Relaxed structures: CdSe/In0.875Al0.125P on CdS0.5625Se0.4375(110)

Each layer is strained to the substrate's lattice, and an alloy is one quasirandom cell.

Bulk In0.875Al0.125P, strained in its (110) plane (2 Al, 14 In and 16 P atoms), relaxed in r2SCAN+rVV10:
32
Lattice="8.4471 0 0 0 11.946 0 0 0 8.1177" pbc="T T T"
P 6.334 10.379 0.917
P 2.121 4.498 1.003
P 6.326 4.471 1.013
In 4.241 5.978 0.991
In 8.428 5.989 0.991
P 2.109 10.469 1.016
In 4.241 11.895 1
In 8.426 11.897 0.998
P 8.439 1.481 3.044
P 4.222 7.485 3.044
P 4.236 1.39 3.144
In 2.132 2.943 3.061
In 6.318 2.933 3.06
P 0.002 7.513 3.054
In 2.13 8.97 3.068
In 6.318 8.967 3.065
P 2.114 4.523 5.086
P 6.334 4.496 5.074
In 4.242 5.983 5.096
In 8.429 5.988 5.095
P 2.218 10.561 5.075
Al 4.238 11.912 5.091
In 8.43 11.897 5.089
P 6.229 10.471 5.172
P 4.225 1.415 7.004
P 0 1.507 7.103
In 2.132 2.943 7.087
In 6.317 2.937 7.087
P 4.331 7.579 7.102
P 8.339 7.606 7.088
In 2.129 8.968 7.081
Al 6.315 8.984 7.084

A superlattice of the two layers (4 Al, 32 Cd, 28 In, 32 P and 32 Se atoms), relaxed in r2SCAN:
128
Lattice="8.4471 0 0 0 11.946 0 0 0 33.9831" pbc="T T T"
Cd 8.416 6.101 0.935
Cd 4.234 0.036 0.954
Cd 8.431 0.024 1.035
Cd 4.249 6.089 0.985
Se 6.329 10.296 0.993
Se 6.331 4.418 1.11
Se 2.112 4.47 1.084
Se 2.114 10.381 1.17
Se 4.224 1.365 3.256
Se 8.444 1.373 3.314
Cd 2.112 2.948 3.271
Cd 6.332 2.94 3.313
Se 4.223 7.335 3.329
Se 8.444 7.323 3.303
Cd 6.338 8.888 3.276
Cd 2.106 8.883 3.358
Se 2.112 4.349 5.511
Se 6.333 4.356 5.532
Cd 0.001 5.916 5.531
Cd 4.221 5.917 5.544
Se 2.112 10.349 5.542
Se 6.333 10.338 5.483
Cd 4.225 11.913 5.498
Cd 8.443 11.907 5.536
Se 4.224 1.368 7.737
Cd 2.114 2.937 7.739
Se 8.445 7.351 7.743
Cd 6.335 8.923 7.717
Se 8.445 1.378 7.754
Cd 6.332 2.937 7.751
Se 4.225 7.354 7.751
Cd 2.111 8.915 7.751
Se 2.112 4.361 9.96
Se 6.335 4.364 9.966
Cd 0 5.929 9.967
Cd 4.224 5.928 9.968
Se 2.113 10.339 9.967
Se 6.334 10.33 9.952
Cd 4.226 11.901 9.968
Cd 8.444 11.896 9.969
Se 0 1.373 12.186
Se 4.225 1.365 12.2
Cd 2.115 2.936 12.18
Cd 6.333 2.934 12.18
Se 0 7.351 12.189
Se 4.225 7.352 12.186
Cd 2.113 8.915 12.182
Cd 6.335 8.919 12.183
Se 2.114 4.349 14.405
Se 6.336 4.352 14.399
Cd 0.002 5.915 14.402
Cd 4.224 5.914 14.393
Se 2.115 10.325 14.405
Se 6.335 10.316 14.422
Cd 4.228 11.891 14.43
Cd 8.446 11.882 14.395
Se 0.001 1.425 16.594
Se 4.227 1.425 16.646
Se 0.001 7.371 16.626
Se 4.228 7.383 16.605
Cd 2.111 3.053 16.721
Cd 6.34 3.056 16.711
Cd 2.111 9.005 16.706
Cd 6.341 9.012 16.741
P 2.114 10.517 18.72
P 2.119 4.508 18.779
P 6.334 4.518 18.761
In 4.225 5.935 18.83
P 6.338 10.517 18.768
In 0.005 11.927 18.818
In 0.005 5.936 18.869
In 4.223 11.92 18.878
P 0 1.568 20.806
In 6.319 3.007 20.811
P 0.004 7.602 20.806
P 4.225 7.569 20.778
In 2.133 9.056 20.796
In 6.32 9.053 20.849
P 4.232 1.481 20.949
In 2.135 3.014 20.851
P 6.336 4.574 22.831
In 4.245 6.069 22.847
P 2.219 10.63 22.829
Al 4.237 0.036 22.877
In 8.43 0.022 22.85
P 2.114 4.612 22.861
In 8.428 6.072 22.856
P 6.228 10.545 22.962
P 4.223 1.495 24.777
In 6.317 3.016 24.847
In 2.128 9.045 24.844
P 0 1.582 24.864
In 2.13 3.022 24.858
P 4.331 7.656 24.863
P 8.338 7.684 24.853
Al 6.315 9.06 24.864
P 6.334 10.455 26.812
In 4.241 0.025 26.884
In 8.426 0.028 26.885
P 6.325 4.546 26.897
P 2.119 4.576 26.892
In 4.24 6.054 26.872
In 8.427 6.064 26.872
P 2.109 10.543 26.901
P 8.439 1.556 28.934
In 2.129 3.021 28.949
In 6.318 3.01 28.946
P 0.002 7.583 28.934
P 4.221 7.554 28.93
P 4.234 1.469 29.017
In 2.129 9.043 28.956
In 6.318 9.035 28.952
Al 4.238 0.041 30.959
In 8.427 0.029 30.99
P 2.111 4.604 30.981
P 6.335 4.575 30.971
In 4.241 6.059 30.994
In 8.428 6.066 30.985
P 2.215 10.645 30.968
P 6.227 10.554 31.05
P 4.222 1.468 32.86
In 2.126 2.936 32.897
In 6.32 2.926 32.901
P 8.334 7.696 32.95
In 2.133 8.979 32.905
Al 6.311 9.01 32.899
P 0 1.549 33.021
P 4.336 7.65 32.985
